Relaxed surfaces of MgZnO2 (Pmc21)

Miller indices refer to the conventional cell with roughly a = 3.3 Å, b = 5.7 Å, c = 5.2 Å. A slab's termination, or an adsorbate's site, needn't be the most stable one. Unless it was free, the lattice is the bulk crystal's, which may come from another functional.

A (010) slab (6 Mg, 12 O and 6 Zn atoms), relaxed in r2SCAN:
24
Lattice="3.2649 0 0 0 5.153 0 0 0 29.2856" pbc="T T F"
O 1.632 4.55 7.221
Zn 1.632 2.735 7.468
Mg 0 5.149 8.004
O 0 1.955 8.131
O 0 4.538 9.94
Mg 0 2.567 10.041
O 1.632 1.966 10.912
Zn 1.632 5.125 10.875
Zn 1.632 2.562 12.792
O 1.632 4.546 12.769
O 0 1.96 13.732
Mg 0 5.136 13.675
Mg 0 2.559 15.61
O 0 4.536 15.554
O 1.632 1.969 16.516
Zn 1.632 5.138 16.494
Zn 1.632 2.548 18.411
O 1.632 4.542 18.374
Mg 0 5.144 19.244
O 0 1.962 19.345
O 0 4.532 21.155
Mg 0 2.572 21.282
Zn 1.632 0.158 21.817
O 1.632 1.973 22.065

A (110) slab (8 Mg, 16 O and 8 Zn atoms), relaxed in r2SCAN:
32
Lattice="5.153 0 0 0 6.4942 0 0 0 23.75" pbc="T T F"
O 1.968 2.429 7.217
O 1.96 5.691 7.222
Mg 0.091 5.653 7.337
Zn 0.152 2.42 7.537
Zn 2.54 4.065 8.032
Mg 2.57 0.81 8.053
O 4.533 0.772 8.109
O 4.539 4.058 8.139
Zn 0.002 0.786 10.047
O 1.972 0.793 9.968
Mg 5.136 4.038 10.04
O 1.951 4.06 10.01
Zn 2.55 2.419 10.896
O 4.542 2.412 10.945
Mg 2.553 5.684 10.924
O 4.529 5.659 10.947
O 1.952 2.405 12.803
Mg 5.129 2.38 12.826
O 1.966 5.652 12.805
Zn 5.127 5.645 12.854
Zn 2.579 0.784 13.703
Mg 2.559 4.026 13.71
O 4.528 4.005 13.74
O 4.548 0.777 13.782
O 1.956 0.798 15.641
O 1.963 4.006 15.611
Mg 5.146 0.76 15.697
Zn 5.117 3.999 15.718
Zn 2.728 5.644 16.213
Mg 2.668 2.411 16.413
O 4.536 2.373 16.528
O 4.545 5.635 16.533

A (120) slab (10 Mg, 20 O and 10 Zn atoms), relaxed in r2SCAN:
40
Lattice="5.153 0 0 0 8.6112 0 0 0 24.2865" pbc="T T F"
O 1.949 7.953 7.183
Mg 0.073 7.841 7.272
O 4.523 6.125 7.591
Zn 2.68 6.334 7.766
O 1.95 2.448 8.257
Mg 2.56 0.642 8.49
O 4.534 0.569 8.513
Zn 0.121 2.335 8.546
Mg 5.142 5.464 9.285
O 1.955 5.515 9.371
Zn 2.556 3.649 9.611
O 4.533 3.652 9.702
O 1.981 8.585 10.306
Zn 5.149 8.541 10.351
O 4.544 6.711 10.734
Mg 2.562 6.768 10.772
O 1.952 3.053 11.438
Mg 5.135 3.031 11.467
Zn 2.554 1.199 11.741
O 4.55 1.179 11.75
O 1.973 6.141 12.537
Zn 5.131 6.121 12.545
Mg 2.559 4.288 12.82
O 4.529 4.267 12.848
Mg 5.139 0.552 13.514
O 1.967 0.609 13.552
Zn 2.573 7.389 13.936
O 4.557 7.345 13.981
O 1.957 3.668 14.585
Zn 5.133 3.67 14.675
O 4.532 1.805 14.915
Mg 2.565 1.855 15.001
Zn 2.698 4.985 15.74
Mg 5.137 6.678 15.796
O 1.958 6.751 15.773
O 4.527 4.872 16.03
Zn 0.103 0.985 16.52
O 1.946 1.195 16.695
Mg 2.65 8.09 17.014
O 4.526 7.977 17.103

A (130) slab (14 Mg, 28 O and 14 Zn atoms), relaxed in r2SCAN:
56
Lattice="5.153 0 0 0 11.2893 0 0 0 25.7232" pbc="T T F"
O 4.528 8.94 7.197
Mg 0.074 10.683 7.228
O 1.949 10.808 7.166
Zn 2.694 9.116 7.416
O 4.533 0.483 8.692
Mg 2.559 0.555 8.688
Mg 5.137 7.89 8.691
O 1.949 2.372 8.823
O 1.951 7.965 8.81
O 4.533 6.087 8.901
Zn 0.117 2.209 9.078
Zn 2.706 6.223 9.114
O 1.977 10.822 10.327
Zn 2.56 3.284 10.385
Mg 5.143 5.143 10.44
O 4.543 8.895 10.373
Mg 2.558 8.956 10.45
Zn 5.143 10.765 10.356
O 4.534 3.277 10.472
O 1.953 5.17 10.53
O 4.547 0.441 11.968
Zn 2.551 0.457 11.973
Zn 5.128 7.955 12.021
O 1.952 2.338 12.051
Mg 5.135 2.311 12.072
O 4.539 6.067 12.104
O 1.973 7.98 12.051
Mg 2.562 6.111 12.161
O 1.963 10.806 13.619
Mg 5.139 10.762 13.563
O 4.529 3.245 13.673
Mg 2.559 3.272 13.651
Zn 2.552 8.917 13.703
O 4.549 8.893 13.673
O 1.97 5.142 13.755
Zn 5.127 5.126 13.751
O 4.53 0.414 15.193
Mg 2.566 0.441 15.283
O 1.958 2.306 15.251
Zn 5.136 2.299 15.339
Mg 5.135 7.917 15.273
Zn 2.567 6.108 15.368
O 4.553 6.05 15.396
O 1.966 7.978 15.35
Zn 2.694 3.374 16.645
Zn 0.129 10.649 16.61
O 1.957 10.785 16.823
O 4.525 3.211 16.9
O 4.528 8.907 16.913
Mg 5.136 5.028 17.035
O 1.957 5.1 17.031
Mg 2.56 8.983 17.032
Zn 0.117 7.756 18.308
Mg 2.651 6.189 18.495
O 1.951 7.933 18.526
O 4.526 6.065 18.557
